Relaxed surfaces of ZrNiIr (P63/mmc)

Miller indices refer to the conventional cell with roughly a = 4.4 Å, c = 5.5 Å. A slab's termination, or an adsorbate's site, needn't be the most stable one. Unless it was free, the lattice is the bulk crystal's, which may come from another functional.

A (11-20) slab with O added as an adsorbate (8 Ir, 8 Ni, 1 O and 8 Zr atoms), relaxed in RPBE with the first 12 atoms held:
25
Lattice="5.527 0 0 0 7.6468 0 0 0 21.6223" pbc="T T F"
Ni 1.382 2.381 6.244
Ni 4.145 5.266 6.244
Zr 4.145 2.499 6.261
Zr 1.382 5.148 6.261
Ir 0 0 6.401
Ir 2.763 0 6.401
Ir 0 3.823 8.344
Ir 2.763 3.823 8.344
Zr 1.382 1.216 8.457
Ni 4.145 1.38 8.476
Ni 1.382 6.267 8.476
Zr 4.145 6.431 8.457
Zr 1.338 4.998 10.581
Ir 2.757 0.035 10.725
Ni 1.344 2.399 10.686
Ir 0.017 7.638 10.654
Zr 4.104 2.563 10.833
Ni 4.1 5.266 10.752
Ir 2.739 3.972 12.74
Ir 5.512 4.068 12.735
Ni 1.505 6.321 12.666
Zr 4.281 6.748 12.942
Zr 1.254 1.429 12.997
Ni 4.045 2 13.47
O 5.218 0.567 14.07

A (11-20) slab with O added as an adsorbate (8 Ir, 8 Ni, 1 O and 8 Zr atoms), relaxed in RPBE with the first 12 atoms held:
25
Lattice="5.527 0 0 0 7.6468 0 0 0 21.6223" pbc="T T F"
Ni 1.382 2.381 6.244
Ni 4.145 5.266 6.244
Zr 4.145 2.499 6.261
Zr 1.382 5.148 6.261
Ir 0 0 6.401
Ir 2.763 0 6.401
Ir 0 3.823 8.344
Ir 2.763 3.823 8.344
Zr 1.382 1.216 8.457
Ni 4.145 1.38 8.476
Ni 1.382 6.267 8.476
Zr 4.145 6.431 8.457
Ir 0 0 10.592
Ni 1.372 2.47 10.627
Ni 4.155 5.177 10.627
Zr 4.144 2.559 10.715
Zr 1.383 5.088 10.715
Ir 2.763 0 10.843
Ir 0 3.823 12.729
Ir 2.763 3.823 12.73
Zr 1.303 1.252 12.896
Zr 4.224 6.395 12.896
Ni 4.068 1.595 13.103
Ni 1.459 6.052 13.103
O 0 0 13.911

A (11-20) slab (8 Ir, 8 Ni and 8 Zr atoms), relaxed in RPBE with the first 12 atoms held:
24
Lattice="5.527 0 0 0 7.6468 0 0 0 21.6223" pbc="T T F"
Ni 1.382 2.381 6.244
Ni 4.145 5.266 6.244
Zr 4.145 2.499 6.261
Zr 1.382 5.148 6.261
Ir 0 0 6.401
Ir 2.763 0 6.401
Ir 0 3.823 8.344
Ir 2.763 3.823 8.344
Zr 1.382 1.216 8.457
Ni 4.145 1.38 8.476
Ni 1.382 6.267 8.476
Zr 4.145 6.431 8.457
Ni 1.383 2.445 10.643
Ni 4.146 5.203 10.645
Zr 4.146 2.608 10.663
Zr 1.382 5.04 10.663
Ir 0 0 10.781
Ir 2.764 0 10.78
Ir 0 3.824 12.722
Ir 2.763 3.824 12.722
Zr 1.383 1.327 12.861
Ni 4.146 1.444 12.873
Ni 1.382 6.203 12.877
Zr 4.145 6.322 12.862
